Relaxed crystal structures

HfNb12O29 (I-4m2), relaxed in r2SCAN:
{"group": "I-4m2", "cell": {"a": 3.918, "c": 73.126}, "sites": [["Hf", "2a", 0, 0, 0], ["Nb", "4f", 0, 0.5, 0.0362], ["Nb", "4e", 0.5, 0.5, 0.072], ["Nb", "4e", 0.5, 0.5, 0.1239], ["Nb", "4f", 0.5, 0, 0.1597], ["Nb", "4e", 0, 0, 0.1881], ["Nb", "4f", 0, 0.5, 0.2241], ["O", "4f", 0, 0.5, 0.0075], ["O", "4e", 0, 0, 0.0293], ["O", "4e", 0.5, 0.5, 0.0406], ["O", "4f", 0, 0.5, 0.0636], ["O", "4f", 0.5, 0, 0.0705], ["O", "4e", 0.5, 0.5, 0.0974], ["O", "4f", 0.5, 0, 0.1305], ["O", "4f", 0, 0.5, 0.1238], ["O", "4e", 0.5, 0.5, 0.1542], ["O", "4e", 0, 0, 0.1598], ["O", "4f", 0.5, 0, 0.188], ["O", "4f", 0, 0.5, 0.1933], ["O", "4e", 0, 0, 0.2172], ["O", "4e", 0.5, 0.5, 0.2233], ["O", "2c", 0, 0.5, 0.25]]}

La2Nb12W3O37 (C2/m), relaxed in r2SCAN:
{"group": "C2/m", "cell": {"a": 20.637, "b": 3.909, "c": 19.272, "beta": 108.54}, "sites": [["La", "4i", 0.1293, 0.5, 0.112], ["W", "2a", 0, 0, 0], ["W", "4i", 0.0647, 0, 0.2158], ["Nb", "4i", 0.1862, 0, -0.0058], ["Nb", "4i", 0.2553, 0, 0.22], ["Nb", "4i", 0.8811, 0, 0.2125], ["Nb", "4i", 0.1259, 0, 0.4236], ["Nb", "4i", 0.3116, 0, 0.4283], ["Nb", "4i", 0.9378, 0, 0.4229], ["O", "2b", 0, 0.5, 0], ["O", "4i", 0.0951, 0, -0.0019], ["O", "4i", 0.2051, 0.5, 0.0048], ["O", "4i", 0.0417, 0, 0.1072], ["O", "4i", 0.2096, 0, 0.1083], ["O", "4i", 0.8409, 0, 0.1079], ["O", "4i", 0.0665, 0.5, 0.2128], ["O", "4i", 0.2645, 0.5, 0.2132], ["O", "4i", 0.8566, 0.5, 0.2159], ["O", "4i", 0.1611, 0, 0.2175], ["O", "4i", 0.9686, 0, 0.2118], ["O", "4i", 0.0917, 0, 0.3244], ["O", "4i", 0.2882, 0, 0.3275], ["O", "4i", 0.9105, 0, 0.3243], ["O", "4i", 0.1353, 0.5, 0.4513], ["O", "4i", 0.339, 0.5, 0.4477], ["O", "4i", 0.921, 0.5, 0.4338], ["O", "4i", 0.2236, 0, 0.4324], ["O", "4i", 0.0337, 0, 0.4494]]}

La2Nb12W3O37 (C2/m), relaxed in PBEsol:
{"group": "C2/m", "cell": {"a": 20.487, "b": 3.909, "c": 19.164, "beta": 108.43}, "sites": [["La", "4i", 0.1305, 0.5, 0.1127], ["W", "2a", 0, 0, 0], ["W", "4i", 0.0653, 0, 0.2159], ["Nb", "4i", 0.1874, 0, -0.0051], ["Nb", "4i", 0.2562, 0, 0.2201], ["Nb", "4i", 0.8806, 0, 0.2128], ["Nb", "4i", 0.1271, 0, 0.4242], ["Nb", "4i", 0.3136, 0, 0.4289], ["Nb", "4i", 0.9374, 0, 0.4239], ["O", "2b", 0, 0.5, 0], ["O", "4i", 0.0952, 0, -0.0015], ["O", "4i", 0.2039, 0.5, 0.0056], ["O", "4i", 0.041, 0, 0.107], ["O", "4i", 0.2106, 0, 0.1083], ["O", "4i", 0.8406, 0, 0.1078], ["O", "4i", 0.067, 0.5, 0.2131], ["O", "4i", 0.2639, 0.5, 0.2128], ["O", "4i", 0.8581, 0.5, 0.2159], ["O", "4i", 0.1613, 0, 0.2176], ["O", "4i", 0.969, 0, 0.2125], ["O", "4i", 0.0926, 0, 0.324], ["O", "4i", 0.2892, 0, 0.3274], ["O", "4i", 0.9094, 0, 0.3246], ["O", "4i", 0.1348, 0.5, 0.4503], ["O", "4i", 0.3386, 0.5, 0.4489], ["O", "4i", 0.9227, 0.5, 0.4355], ["O", "4i", 0.2237, 0, 0.4311], ["O", "4i", 0.0339, 0, 0.4486]]}

CaMn2Nb3O9 (P3c1), relaxed in r2SCAN:
{"group": "P3c1", "cell": {"a": 5.4, "c": 14.099}, "sites": [["Ca", "2a", 0, 0, 0.275], ["Mn", "2b", "1/3", "2/3", 0.9525], ["Mn", "2c", "2/3", "1/3", 0.6196], ["Nb", "2a", 0, 0, -0.0012], ["Nb", "2b", "1/3", "2/3", 0.664], ["Nb", "2c", "2/3", "1/3", 0.335], ["O", "6d", 0.0462, 0.3383, 0.0744], ["O", "6d", 0.7164, 0.6811, 0.4064], ["O", "6d", 0.4171, 0.0121, 0.7402]]}

LaNb11WO29 (Cm), relaxed in r2SCAN:
{"group": "Cm", "cell": {"a": 20.811, "b": 3.878, "c": 15.647, "beta": 113.05}, "sites": [["La", "2a", 0.0874, 0.5, 0.0006], ["W", "2a", 0.8545, 0, 0.1332], ["Nb", "2a", 0.1463, 0, 0.8612], ["Nb", "2a", 0.0375, 0, 0.143], ["Nb", "2a", 0.9548, 0, 0.8603], ["Nb", "2a", 0.2299, 0, 0.14], ["Nb", "2a", 0.7767, 0, 0.8715], ["Nb", "2a", 0.1212, 0, 0.4082], ["Nb", "2a", 0.876, 0, 0.5935], ["Nb", "2a", 0.3031, 0, 0.4042], ["Nb", "2a", 0.6958, 0, 0.601], ["Nb", "2a", 0.9309, 0, 0.3988], ["Nb", "2a", 0.0644, 0, 0.5959], ["O", "2a", 0.0079, 0, 0.0005], ["O", "2a", 0.1809, 0, 0.0012], ["O", "2a", 0.8137, 0, 0.0019], ["O", "2a", 0.047, 0.5, 0.131], ["O", "2a", 0.9708, 0.5, 0.866], ["O", "2a", 0.2511, 0.5, 0.1362], ["O", "2a", 0.7501, 0.5, 0.8637], ["O", "2a", 0.838, 0.5, 0.1361], ["O", "2a", 0.1666, 0.5, 0.866], ["O", "2a", 0.1394, 0, 0.1385], ["O", "2a", 0.8643, 0, 0.8634], ["O", "2a", 0.9433, 0, 0.1355], ["O", "2a", 0.0581, 0, 0.8677], ["O", "2a", 0.0756, 0, 0.2828], ["O", "2a", 0.9177, 0, 0.7183], ["O", "2a", 0.2726, 0, 0.2769], ["O", "2a", 0.7297, 0, 0.7256], ["O", "2a", 0.8964, 0, 0.2729], ["O", "2a", 0.1014, 0, 0.7226], ["O", "2a", 0.1329, 0.5, 0.4438], ["O", "2a", 0.865, 0.5, 0.556], ["O", "2a", 0.3328, 0.5, 0.4285], ["O", "2a", 0.6652, 0.5, 0.5713], ["O", "2a", 0.9128, 0.5, 0.4108], ["O", "2a", 0.0852, 0.5, 0.5874], ["O", "2a", 0.217, 0, 0.4122], ["O", "2a", 0.7793, 0, 0.5842], ["O", "2a", 0.0289, 0, 0.4366], ["O", "2a", 0.9677, 0, 0.5615]]}

SnNb2WO8 (Amm2), relaxed in r2SCAN:
{"group": "Amm2", "cell": {"a": 3.901, "b": 3.945, "c": 20.817}, "sites": [["Sn", "2b", 0.5, 0, 0.566], ["W", "2a", 0, 0, -0.0219], ["Nb", "2a", 0, 0, 0.1727], ["Nb", "2a", 0, 0, 0.7972], ["O", "2b", 0.5, 0, -0.0171], ["O", "2a", 0, 0, 0.4823], ["O", "2a", 0, 0, 0.0764], ["O", "2a", 0, 0, 0.8857], ["O", "2b", 0.5, 0, 0.1644], ["O", "2b", 0.5, 0, 0.7915], ["O", "2a", 0, 0, 0.6839], ["O", "2a", 0, 0, 0.2719]]}

HfNb14O33 (P-4m2), relaxed in r2SCAN:
{"group": "P-4m2", "cell": {"a": 3.941, "c": 40.581}, "sites": [["Hf", "1a", 0, 0, 0], ["Nb", "2g", 0, 0.5, 0.0646], ["Nb", "2f", 0.5, 0.5, 0.1159], ["Nb", "2g", 0.5, 0, 0.1801], ["Nb", "2g", 0.5, 0, 0.2734], ["Nb", "2e", 0, 0, 0.3376], ["Nb", "2g", 0, 0.5, 0.3891], ["Nb", "2f", 0.5, 0.5, 0.4534], ["O", "2g", 0, 0.5, 0.0124], ["O", "2e", 0, 0, 0.0539], ["O", "2f", 0.5, 0.5, 0.0645], ["O", "2g", 0, 0.5, 0.1156], ["O", "2g", 0.5, 0, 0.1246], ["O", "2f", 0.5, 0.5, 0.168], ["O", "2e", 0, 0, 0.1785], ["O", "2g", 0.5, 0, 0.2266], ["O", "2e", 0, 0, 0.2854], ["O", "2f", 0.5, 0.5, 0.2745], ["O", "2g", 0.5, 0, 0.3284], ["O", "2g", 0, 0.5, 0.3381], ["O", "2e", 0, 0, 0.3886], ["O", "2f", 0.5, 0.5, 0.3981], ["O", "2g", 0, 0.5, 0.4413], ["O", "2g", 0.5, 0, 0.452], ["O", "1c", 0.5, 0.5, 0.5]]}

Nb3VO8 (P-4m2), relaxed in r2SCAN:
{"group": "P-4m2", "cell": {"a": 3.964, "c": 9.327}, "sites": [["V", "1a", 0, 0, 0], ["Nb", "2g", 0, 0.5, 0.2232], ["Nb", "1c", 0.5, 0.5, 0.5], ["O", "2g", 0, 0.5, 0.019], ["O", "2e", 0, 0, 0.2216], ["O", "2f", 0.5, 0.5, 0.2817], ["O", "2g", 0, 0.5, 0.4613]]}

AlNb3O8 (P-4m2), relaxed in r2SCAN:
{"group": "P-4m2", "cell": {"a": 3.861, "c": 9.962}, "sites": [["Al", "1a", 0, 0, 0], ["Nb", "2g", 0, 0.5, 0.229], ["Nb", "1c", 0.5, 0.5, 0.5], ["O", "2g", 0, 0.5, 0.0333], ["O", "2e", 0, 0, 0.1901], ["O", "2f", 0.5, 0.5, 0.2846], ["O", "2g", 0, 0.5, 0.4417]]}
